Relaxed structures from a DFT study of these cases:
- an O vacancy near the interface of monoclinic HfO2(001) on amorphous SiO2
- an O vacancy with added 2 H near the interface of monoclinic HfO2(001) on amorphous SiO2

They can include metastable forms and reference structures, such as a clean host or a free molecule. Learned potentials proposed many of the starting structures, and made any amorphous part.

A periodic cell (HHf50O178Si39, net moment 1 μB), relaxed in r2SCAN:
268
Lattice="11.4649 0 0 0.1224 11.5557 0 0 0 26.6217" pbc="T T T"
O 0.536 4.081 0.044
O 10.493 1.836 0.096
O 2.881 8.643 0.083
O 7.939 8.84 0.109
O 3.45 11.319 0.081
O 1.172 6.732 0.194
O 6.15 4.164 0.294
O 2.779 2.295 0.504
O 9.649 5.296 0.528
O 0.589 9.311 0.504
O 7.451 0.253 0.617
O 5.46 7.013 0.75
Hf 5.677 11.405 0.685
Hf 3.549 6.781 0.945
Hf 9.997 9.018 0.971
Hf 0.78 2.234 1.215
Hf 7.758 4.493 1.233
Hf 9.123 0.788 1.395
Hf 4.726 3.193 1.38
Hf 2.408 10.098 1.543
Hf 0.137 5.584 1.577
O 3.611 4.899 1.743
Hf 6.826 7.988 1.674
O 1.192 0.314 1.767
O 8.309 2.689 1.799
O 5.859 9.728 1.885
O 10.635 7.356 1.996
O 5.475 1.448 2.357
O 10.133 10.691 2.393
O 0.916 3.773 2.536
O 7.752 6.165 2.457
O 3.294 8.356 2.56
O 10.816 1.748 2.734
O 8.618 8.67 2.719
O 6.298 4.022 2.816
O 1.682 6.275 2.813
O 3.863 10.969 2.767
O 3.548 2.855 3.226
O 10.334 5.118 3.229
O 8.145 0.56 3.28
O 1.251 9.738 3.267
O 5.893 7.581 3.493
Hf 0.216 0.004 3.649
Hf 7.147 2.296 3.682
Hf 2.623 4.62 3.693
Hf 9.499 6.972 3.707
Hf 4.84 9.352 3.742
Hf 3.978 1.055 4.023
Hf 1.778 7.934 4.124
Hf 8.672 10.303 4.092
Hf 10.863 3.354 4.15
Hf 6.323 5.688 4.17
O 1.941 0.789 4.4
O 8.858 3.041 4.499
O 4.325 5.392 4.469
O 6.659 10.032 4.45
O 11.232 7.558 4.558
O 5.871 1.315 5.029
O 10.553 10.551 5.04
O 1.315 3.636 5.095
O 8.227 5.928 5.113
O 3.654 8.248 5.154
O 11.154 1.469 5.333
O 4.376 10.726 5.342
O 6.605 3.781 5.382
O 2.067 6.078 5.411
O 8.954 8.387 5.37
O 3.6 2.043 5.901
O 1.368 8.971 5.916
O 8.285 11.297 5.924
O 10.503 4.38 5.959
O 5.962 6.587 6.052
Hf 1.596 1.736 6.281
Hf 8.484 4.054 6.345
Hf 10.856 8.617 6.339
Hf 6.284 10.958 6.292
Hf 3.932 6.354 6.375
Hf 9.91 0.415 6.705
Hf 5.323 2.747 6.712
Hf 3.113 9.651 6.739
Hf 0.779 5.061 6.783
Hf 7.707 7.343 6.786
O 2.142 11.443 7.034
O 8.974 2.234 7.125
O 4.369 4.529 7.134
O 6.718 9.12 7.094
O 11.321 6.854 7.23
O 10.887 10.274 7.639
O 6.217 1.045 7.652
O 1.659 3.35 7.707
O 8.583 5.649 7.769
O 4.01 7.952 7.763
O 0.105 1.288 7.946
O 4.786 10.517 7.928
O 7.021 3.624 7.993
O 2.45 5.915 8.039
O 9.356 8.191 8.029
O 8.833 0.08 8.518
O 4.285 2.428 8.539
O 2.012 9.296 8.504
O 11.161 4.705 8.622
O 6.674 7.031 8.684
Hf 7.917 1.871 8.902
Hf 5.672 8.804 8.94
Hf 1.093 11.11 8.873
Hf 3.327 4.206 8.974
Hf 10.237 6.512 9.068
Hf 4.71 0.594 9.282
Hf 0.167 2.89 9.37
Hf 7.107 5.202 9.436
Hf 9.387 9.829 9.353
Hf 2.501 7.552 9.452
O 2.712 0.247 9.663
O 7.398 9.534 9.719
O 9.643 2.437 9.866
O 5.1 4.888 9.858
O 0.535 7.1 9.917
O 6.598 0.834 10.248
O 11.268 10.122 10.2
O 2.031 3.169 10.3
O 8.971 5.379 10.405
O 4.437 7.728 10.391
O 0.465 0.986 10.541
O 7.338 3.288 10.535
O 5.142 10.226 10.509
O 2.835 5.596 10.637
O 9.695 7.916 10.725
O 4.324 1.61 11.072
O 2.118 8.839 11.106
O 8.975 10.951 11.134
O 11.26 3.862 11.261
Hf 2.319 1.202 11.526
O 6.72 6.107 11.521
Hf 9.222 3.62 11.592
Hf 4.714 5.913 11.632
Hf 7.066 10.453 11.599
Hf 0.122 8.248 11.707
Hf 6.138 2.188 11.793
Hf 10.758 11.53 11.83
Hf 3.862 9.46 11.899
Hf 1.562 4.584 12.033
Hf 8.422 7.021 12.37
O 7.532 8.75 12.364
O 3.035 11.139 12.354
O 5.012 3.843 12.49
O 1.47 6.875 12.568
O 11.009 9.83 12.71
O 9.646 1.65 12.795
O 2.543 2.88 12.844
O 7.216 0.66 12.877
O 7.613 3.066 13.05
O 4.014 7.71 13.007
O 0.707 0.658 13.14
O 9.363 4.927 13.096
O 5.468 10.493 13.084
O 10.493 7.064 13.166
O 3.293 5.389 13.275
Si 4 3.085 13.543
O 4.781 1.579 13.611
Si 8.256 1.698 13.647
Si 2.72 6.881 13.592
O 0.488 4.777 13.662
Si 10.598 5.58 13.94
Si 5.038 0.029 14.242
O 1.605 9.822 14.263
O 8.089 6.928 14.353
Si 0.845 11.294 14.461
O 10.798 11.045 15.048
O 3.879 3.505 15.054
O 2.293 7.399 15.07
O 3.939 11.002 15.087
O 8.208 1.668 15.271
O 6.147 0.23 15.388
O 10.416 5.395 15.542
Si 1.597 8.794 15.532
O 8.947 9.144 15.521
O 1.543 0.417 15.707
Si 8.234 7.685 15.752
O 11.507 8.646 15.929
Si 10.342 9.792 15.985
Si 6.894 1.376 16.231
Si 2.909 11.111 16.311
O 5.997 2.728 16.42
O 6.772 7.861 16.396
Si 4.604 3.575 16.482
O 2.424 9.594 16.691
O 4.785 5.151 16.767
O 9.054 6.942 16.971
Si 10.268 5.883 17.074
O 3.53 2.966 17.514
O 10.225 10.338 17.486
O 3.431 0.312 17.572
O 0.174 6.59 17.567
O 4.581 7.705 17.636
O 7.209 0.78 17.7
Si 6.09 8.316 17.77
Si 4.213 6.144 17.919
O 6.318 9.904 17.86
O 2.635 5.984 18.115
O 10.016 4.723 18.224
Si 3.084 1.685 18.373
O 1.506 1.693 18.69
Si 7.032 11.081 18.712
Si 1.223 6.381 18.77
Si 10.064 10.585 19.06
O 6.673 7.689 19.165
O 4.99 5.662 19.252
O 8.467 10.682 19.371
O 10.739 0.375 19.451
O 1.371 7.735 19.623
O 3.982 1.739 19.698
Si 10.72 4.401 19.684
O 0.666 5.199 19.723
Si 0.384 1.475 19.843
O 10.757 9.374 19.892
O 5.946 11.384 19.869
O 11.021 2.847 19.963
Si 6.159 6.435 20.047
H 4.215 8.984 20.139
O 7.401 5.456 20.32
O 1.809 10.16 20.446
Si 0.74 8.93 20.482
Si 4.824 0.791 20.689
O 9.812 4.871 20.944
O 1.18 1.029 21.207
O 5.85 1.713 21.516
O 5.488 6.825 21.483
O 3.677 0.007 21.564
Si 8.34 5.018 21.561
Si 2.192 11.262 21.589
O 5.23 4.195 21.975
O 0.56 8.489 22.036
O 7.76 3.596 22.15
Si 6.257 3.004 22.373
Si 5.041 5.699 22.559
O 8.3 6.19 22.704
O 1.708 10.622 23.022
O 3.546 5.83 23.095
Si 0.746 9.336 23.401
O 6.067 2.484 23.905
O 6 5.819 23.858
O 10.77 9.803 23.944
Si 7.389 6.598 24.002
O 10.126 0.695 24.321
O 1.703 4.688 24.349
O 7.106 8.161 24.261
O 11.241 2.978 24.406
O 8.274 10.407 24.494
O 3.534 1.429 24.579
Si 3.216 5.178 24.551
O 1.339 8.405 24.584
O 10.7 5.493 24.751
Si 9.803 10.759 24.796
Si 4.809 2.432 24.898
O 4.133 3.889 24.927
Si 0.33 4.355 25.056
Si 11.092 1.605 25.197
O 8.136 6.018 25.325
Si 7.268 9.411 25.296
O 1.126 1.058 25.658
O 3.45 6.226 25.701
O 5.936 10.197 25.717
Si 9.685 6.21 25.778
Si 2.76 1.089 25.968
O 10.137 7.722 25.997
Si 1.381 8.216 26.183
O 5.216 1.829 26.367
O 9.973 10.763 26.414

A periodic cell (HHf50O178Si39, charge -1), relaxed in r2SCAN:
268
Lattice="11.4649 0 0 0.1224 11.5557 0 0 0 26.6217" pbc="T T T"
O 0.511 4.069 0.035
O 10.447 1.822 0.085
O 2.834 8.636 0.073
O 7.9 8.841 0.116
O 3.407 11.313 0.094
O 1.143 6.732 0.199
O 6.112 4.157 0.291
O 2.756 2.286 0.513
O 9.623 5.266 0.535
O 0.549 9.305 0.524
O 7.4 0.243 0.63
Hf 5.624 11.398 0.696
O 5.415 7.015 0.751
Hf 3.5 6.774 0.923
Hf 9.959 9.008 0.972
Hf 0.74 2.22 1.196
Hf 7.722 4.484 1.227
Hf 9.086 0.771 1.382
Hf 4.684 3.184 1.359
Hf 2.368 10.086 1.535
Hf 0.107 5.575 1.568
O 3.576 4.893 1.741
Hf 6.79 7.979 1.669
O 1.155 0.303 1.772
O 8.27 2.678 1.794
O 5.833 9.72 1.902
O 10.605 7.344 2.007
O 5.439 1.45 2.354
O 10.099 10.685 2.402
O 0.885 3.765 2.528
O 7.721 6.159 2.452
O 3.259 8.353 2.558
O 10.781 1.744 2.727
O 8.585 8.661 2.724
O 6.268 4.021 2.814
O 1.648 6.269 2.814
O 3.835 10.965 2.762
O 3.519 2.851 3.226
O 10.306 5.111 3.232
O 8.11 0.552 3.28
O 1.222 9.734 3.276
O 5.862 7.573 3.496
Hf 0.183 0 3.644
Hf 7.116 2.291 3.671
Hf 2.594 4.614 3.683
Hf 9.472 6.964 3.704
Hf 4.809 9.345 3.738
Hf 3.947 1.051 4.016
Hf 10.836 3.347 4.139
Hf 1.747 7.928 4.12
Hf 8.642 10.297 4.09
Hf 6.293 5.682 4.163
O 1.911 0.786 4.398
O 8.829 3.035 4.494
O 4.296 5.387 4.468
O 6.629 10.022 4.457
O 11.203 7.551 4.563
O 5.84 1.308 5.024
O 10.523 10.543 5.044
O 1.286 3.628 5.09
O 8.197 5.919 5.111
O 3.623 8.239 5.154
O 11.124 1.461 5.33
O 4.346 10.718 5.34
O 6.575 3.773 5.378
O 2.038 6.071 5.409
O 8.926 8.379 5.375
O 3.572 2.035 5.902
O 1.34 8.961 5.92
O 8.256 11.293 5.925
O 10.476 4.371 5.957
O 5.935 6.582 6.053
Hf 1.568 1.73 6.276
Hf 8.457 4.048 6.337
Hf 10.828 8.61 6.34
Hf 6.255 10.953 6.288
Hf 3.903 6.35 6.369
Hf 9.883 0.406 6.703
Hf 5.296 2.74 6.706
Hf 3.084 9.644 6.737
Hf 0.752 5.054 6.778
Hf 7.68 7.337 6.784
O 2.113 11.436 7.029
O 8.949 2.227 7.122
O 4.342 4.523 7.127
O 6.697 9.117 7.098
O 11.294 6.846 7.23
O 6.191 1.041 7.649
O 10.861 10.268 7.64
O 1.634 3.345 7.703
O 8.559 5.644 7.765
O 3.986 7.948 7.763
O 0.079 1.284 7.945
O 4.76 10.512 7.926
O 6.998 3.621 7.986
O 2.425 5.912 8.033
O 9.333 8.185 8.036
O 8.807 0.072 8.518
O 4.266 2.428 8.539
O 1.989 9.293 8.505
O 11.138 4.7 8.621
O 6.653 7.028 8.684
Hf 7.895 1.868 8.897
Hf 5.651 8.801 8.939
Hf 1.068 11.107 8.873
Hf 3.306 4.205 8.968
Hf 10.214 6.507 9.072
Hf 4.686 0.59 9.278
Hf 0.145 2.886 9.368
Hf 7.091 5.198 9.431
Hf 9.366 9.825 9.358
Hf 2.479 7.548 9.451
O 2.686 0.251 9.656
O 7.378 9.52 9.731
O 5.082 4.897 9.844
O 9.621 2.431 9.863
O 0.514 7.094 9.915
O 6.577 0.827 10.242
O 11.245 10.122 10.198
O 2.011 3.167 10.294
O 8.954 5.364 10.397
O 4.417 7.728 10.388
O 0.441 0.985 10.546
O 7.316 3.285 10.524
O 5.12 10.223 10.506
O 2.815 5.596 10.624
O 9.676 7.901 10.738
O 4.302 1.599 11.066
O 2.097 8.83 11.104
O 8.954 10.947 11.136
O 11.242 3.857 11.257
Hf 2.296 1.202 11.527
O 6.708 6.11 11.532
Hf 9.202 3.619 11.59
Hf 4.7 5.914 11.622
Hf 7.047 10.447 11.606
Hf 0.101 8.233 11.716
Hf 6.118 2.179 11.783
Hf 10.739 11.525 11.839
Hf 3.84 9.459 11.898
Hf 1.545 4.584 12.028
O 3.005 11.132 12.338
O 4.993 3.846 12.447
Hf 8.405 7.021 12.413
O 7.521 8.754 12.392
O 1.456 6.866 12.565
O 10.982 9.816 12.701
O 9.625 1.65 12.796
O 2.53 2.881 12.838
O 7.2 0.66 12.871
O 7.591 3.067 13.033
O 3.997 7.713 13.007
O 0.687 0.639 13.149
O 9.355 4.913 13.105
O 5.444 10.506 13.076
O 10.483 7.05 13.186
O 3.283 5.393 13.251
Si 3.994 3.101 13.523
O 4.774 1.596 13.596
Si 8.232 1.703 13.646
Si 2.706 6.88 13.591
O 0.48 4.767 13.658
Si 10.588 5.56 13.963
Si 5.02 0.045 14.238
O 1.581 9.798 14.262
O 8.098 6.917 14.39
Si 0.821 11.27 14.473
O 3.912 3.573 15.012
O 10.768 11.011 15.032
O 2.279 7.386 15.069
O 3.897 11.044 15.053
O 8.174 1.689 15.264
O 6.129 0.236 15.38
O 10.426 5.351 15.563
Si 1.605 8.789 15.552
O 8.97 9.095 15.602
O 1.503 0.386 15.727
Si 8.257 7.636 15.817
O 11.528 8.66 15.998
Si 10.349 9.796 16.043
Si 6.864 1.386 16.238
Si 2.906 11.121 16.319
O 5.952 2.727 16.425
O 6.792 7.813 16.449
Si 4.566 3.591 16.478
O 2.472 9.584 16.676
O 4.766 5.16 16.79
O 9.066 6.852 17.013
Si 10.299 5.808 17.119
O 3.42 2.971 17.411
O 10.242 10.421 17.504
O 3.453 0.328 17.55
O 0.202 6.535 17.58
O 7.209 0.791 17.689
O 4.602 7.717 17.683
Si 6.114 8.323 17.811
O 6.366 9.906 17.854
Si 4.231 6.156 17.96
O 2.658 6.008 18.178
O 10.081 4.641 18.268
Si 3.112 1.705 18.369
Si 7.047 11.099 18.723
O 1.57 1.657 18.782
Si 1.23 6.383 18.82
Si 10.089 10.627 19.099
O 6.694 7.715 19.212
O 5.047 5.657 19.263
O 8.484 10.729 19.379
O 10.775 0.387 19.526
O 4.195 1.863 19.534
Si 10.79 4.332 19.748
O 1.332 7.741 19.653
O 0.703 5.186 19.766
O 10.708 9.344 19.868
O 5.952 11.389 19.859
Si 0.501 1.398 20.004
O 11.137 2.809 20.088
Si 6.191 6.446 20.078
O 7.441 5.48 20.362
O 1.704 10.233 20.384
Si 0.713 8.978 20.487
Si 4.899 0.911 20.64
O 9.848 4.852 20.974
O 1.303 0.944 21.311
O 6.036 1.805 21.379
O 5.491 6.837 21.497
O 3.737 0.339 21.563
Si 8.388 5.048 21.599
Si 2.374 11.044 21.73
O 5.252 4.21 21.982
O 0.5 8.534 22.043
H 3.192 9.837 22.143
O 7.797 3.664 22.252
Si 6.3 3.029 22.359
Si 5.039 5.707 22.563
O 8.331 6.239 22.731
O 3.538 5.812 23.091
O 1.367 10.788 23.14
Si 0.615 9.39 23.414
O 6.021 2.432 23.857
O 5.996 5.837 23.865
Si 7.384 6.615 24.007
O 10.579 9.678 23.986
O 10.095 0.656 24.323
O 1.678 4.661 24.34
O 7.097 8.175 24.275
O 11.199 2.96 24.403
Si 3.194 5.149 24.533
O 8.16 10.486 24.547
O 3.49 1.406 24.58
O 1.234 8.423 24.589
O 10.672 5.477 24.756
Si 9.719 10.742 24.802
Si 4.777 2.398 24.863
O 4.116 3.863 24.913
Si 0.302 4.333 25.043
Si 11.058 1.579 25.181
O 8.105 6.016 25.344
Si 7.206 9.422 25.313
O 1.089 1.077 25.702
O 3.419 6.186 25.698
Si 9.656 6.186 25.785
O 5.856 10.161 25.758
Si 2.727 1.081 25.968
O 10.105 7.692 26.036
Si 1.326 8.22 26.169
O 5.188 1.814 26.349
O 9.912 10.757 26.43

A periodic cell (HHf50O178Si39, charge +1), relaxed in HSE06:
268
Lattice="11.4649 0 0 0.1224 11.5557 0 0 0 26.6217" pbc="T T T"
O 2.888 8.691 0.04
O 10.493 1.81 0.098
O 0.526 4.086 0.052
O 7.912 8.828 0.075
O 3.503 11.337 0.069
O 1.203 6.767 0.217
O 6.177 4.214 0.311
O 2.784 2.303 0.521
O 9.641 5.305 0.51
O 0.594 9.325 0.502
O 7.382 0.175 0.615
O 5.425 7.082 0.711
Hf 3.52 6.808 0.934
Hf 5.604 11.53 0.929
Hf 10.01 9.015 0.976
Hf 0.774 2.237 1.216
Hf 7.786 4.486 1.251
Hf 9.078 0.766 1.378
Hf 4.737 3.266 1.384
Hf 2.4 10.115 1.541
Hf 0.138 5.591 1.582
O 3.62 4.933 1.737
Hf 6.815 7.972 1.674
O 1.209 0.325 1.766
O 8.29 2.657 1.786
O 5.86 9.722 1.859
O 10.641 7.359 1.996
O 5.484 1.462 2.359
O 10.124 10.699 2.379
O 0.919 3.78 2.538
O 7.74 6.165 2.453
O 3.279 8.389 2.535
O 10.817 1.75 2.723
O 8.62 8.668 2.694
O 3.93 11.014 2.705
O 6.311 4.009 2.822
O 1.689 6.28 2.809
O 3.582 2.881 3.223
O 10.327 5.118 3.206
O 8.124 0.551 3.258
O 1.267 9.76 3.26
O 5.876 7.579 3.471
Hf 0.208 0.017 3.647
Hf 7.172 2.306 3.709
Hf 2.62 4.63 3.704
Hf 9.499 6.974 3.706
Hf 4.839 9.351 3.736
Hf 3.954 1.08 4.057
Hf 1.768 7.941 4.127
Hf 8.666 10.298 4.094
Hf 10.873 3.358 4.153
Hf 6.319 5.687 4.182
O 1.94 0.798 4.395
O 6.651 10.031 4.437
O 8.87 3.046 4.494
O 4.327 5.392 4.469
O 11.23 7.564 4.551
O 5.862 1.333 5.021
O 10.545 10.567 5.026
O 1.318 3.644 5.092
O 8.226 5.941 5.105
O 3.647 8.261 5.135
O 11.16 1.476 5.322
O 4.372 10.734 5.315
O 6.622 3.788 5.38
O 2.073 6.085 5.399
O 8.958 8.396 5.351
O 3.595 2.051 5.902
O 10.507 4.391 5.94
O 1.364 8.974 5.903
O 8.277 11.308 5.901
O 5.96 6.6 6.034
Hf 1.588 1.745 6.293
Hf 10.855 8.624 6.339
Hf 6.28 10.966 6.286
Hf 8.494 4.066 6.353
Hf 3.932 6.362 6.373
Hf 9.902 0.424 6.707
Hf 5.327 2.763 6.724
Hf 3.106 9.662 6.739
Hf 0.778 5.074 6.792
Hf 7.704 7.357 6.789
O 2.137 11.449 7.023
O 8.972 2.241 7.118
O 4.373 4.541 7.131
O 6.717 9.132 7.082
O 11.321 6.863 7.224
O 6.208 1.05 7.642
O 10.879 10.281 7.626
O 1.651 3.355 7.702
O 4.002 7.962 7.747
O 8.574 5.659 7.757
O 0.104 1.291 7.933
O 4.785 10.522 7.907
O 7.024 3.625 7.984
O 2.453 5.916 8.026
O 9.356 8.195 8.013
O 8.826 0.083 8.499
O 4.287 2.438 8.527
O 2.011 9.305 8.491
O 11.157 4.71 8.603
O 6.669 7.039 8.661
Hf 7.912 1.873 8.899
Hf 5.668 8.81 8.931
Hf 1.089 11.116 8.869
Hf 3.327 4.211 8.973
Hf 10.232 6.515 9.065
Hf 4.701 0.599 9.279
Hf 0.159 2.897 9.372
Hf 7.098 5.211 9.438
Hf 9.378 9.832 9.353
Hf 2.491 7.557 9.451
O 2.705 0.266 9.646
O 7.39 9.541 9.71
O 9.637 2.438 9.854
O 5.095 4.893 9.852
O 0.531 7.098 9.912
O 6.588 0.848 10.24
O 11.259 10.14 10.185
O 2.023 3.186 10.293
O 8.966 5.378 10.382
O 4.43 7.742 10.373
O 0.466 0.995 10.535
O 7.339 3.293 10.523
O 5.137 10.234 10.495
O 2.838 5.606 10.626
O 9.697 7.92 10.706
O 4.317 1.623 11.053
O 2.113 8.828 11.094
O 8.971 10.953 11.12
O 11.252 3.867 11.24
Hf 2.32 1.212 11.52
O 6.715 6.115 11.495
Hf 9.216 3.619 11.582
Hf 4.708 5.92 11.626
Hf 7.062 10.46 11.592
Hf 0.116 8.244 11.703
Hf 6.128 2.2 11.789
Hf 10.757 11.533 11.824
Hf 3.859 9.463 11.888
Hf 1.554 4.593 12.027
O 3.018 11.134 12.317
Hf 8.406 7.028 12.377
O 7.519 8.757 12.352
O 5.008 3.859 12.483
O 1.462 6.867 12.565
O 11.011 9.831 12.691
O 9.633 1.649 12.783
O 2.542 2.89 12.835
O 7.205 0.669 12.864
O 7.613 3.066 13.032
O 4.007 7.694 12.977
O 0.693 0.648 13.14
O 9.342 4.943 13.068
O 5.453 10.509 13.069
O 10.478 7.065 13.156
O 3.283 5.382 13.265
Si 3.995 3.107 13.538
O 4.78 1.6 13.582
Si 8.247 1.7 13.638
O 0.463 4.772 13.636
Si 2.717 6.877 13.582
Si 10.579 5.577 13.921
Si 5.032 0.053 14.223
O 8.056 6.917 14.344
O 1.601 9.821 14.255
Si 0.825 11.279 14.459
O 10.782 11.01 15.042
O 3.886 3.502 15.054
O 2.31 7.408 15.053
O 3.916 11.059 15.056
O 8.197 1.671 15.258
O 6.135 0.247 15.37
O 10.399 5.376 15.516
Si 1.617 8.799 15.525
O 8.969 9.083 15.524
O 1.508 0.403 15.71
Si 8.216 7.649 15.754
O 11.538 8.642 15.946
Si 10.348 9.758 15.987
Si 6.888 1.38 16.224
Si 2.9 11.126 16.291
O 6.002 2.736 16.422
O 6.76 7.864 16.397
Si 4.609 3.577 16.484
O 2.459 9.598 16.666
O 4.775 5.154 16.767
O 9.007 6.867 16.962
Si 10.238 5.83 17.054
O 3.546 2.966 17.522
O 10.205 10.303 17.483
O 3.418 0.322 17.554
O 0.127 6.554 17.561
O 4.566 7.701 17.64
O 7.194 0.768 17.686
Si 6.075 8.307 17.771
Si 4.184 6.145 17.908
O 6.307 9.891 17.876
O 2.603 5.992 18.083
O 10.007 4.649 18.182
Si 3.08 1.685 18.367
O 1.504 1.698 18.68
Si 7.025 11.076 18.707
Si 1.187 6.345 18.75
Si 10.051 10.567 19.05
O 6.648 7.668 19.163
O 4.937 5.659 19.252
O 10.747 0.345 19.419
O 8.46 10.686 19.366
Si 10.707 4.346 19.643
O 1.315 7.681 19.631
O 3.963 1.711 19.703
O 0.651 5.142 19.685
Si 0.381 1.446 19.82
O 10.731 9.359 19.895
O 5.949 11.384 19.87
O 11.004 2.803 19.961
Si 6.127 6.41 20.027
O 7.354 5.409 20.284
O 1.8 10.093 20.445
Si 0.705 8.89 20.476
Si 4.803 0.76 20.688
O 9.783 4.83 20.883
O 1.175 0.98 21.178
Si 8.316 4.967 21.498
O 5.475 6.801 21.471
O 3.784 11.506 21.548
O 5.8 1.671 21.561
Si 2.176 11.214 21.562
O 5.219 4.168 21.984
O 0.512 8.463 22.035
O 7.742 3.555 22.112
Si 6.243 2.974 22.371
Si 5.035 5.676 22.544
O 8.297 6.146 22.639
O 1.683 10.595 23.005
O 3.549 5.81 23.1
Si 0.709 9.323 23.381
O 6.004 5.817 23.837
O 6.082 2.493 23.923
Si 7.412 6.558 23.935
O 10.732 9.791 23.934
O 7.138 8.137 24.188
O 10.138 0.689 24.325
O 11.231 2.979 24.422
O 1.729 4.644 24.371
O 8.243 10.432 24.504
O 3.565 1.447 24.6
Si 3.228 5.175 24.561
O 1.309 8.416 24.578
O 10.743 5.511 24.755
Si 9.793 10.764 24.788
Si 4.835 2.452 24.922
O 4.16 3.907 24.978
Si 0.342 4.349 25.06
Si 11.1 1.602 25.202
Si 7.327 9.336 25.249
O 8.17 6.023 25.262
H 5.058 9.671 25.309
O 5.875 10.081 25.614
O 1.146 1.077 25.667
O 3.438 6.25 25.688
Si 9.698 6.212 25.758
Si 2.781 1.117 25.979
O 10.134 7.723 26.006
Si 1.382 8.237 26.172
O 5.228 1.862 26.403
O 9.938 10.752 26.405
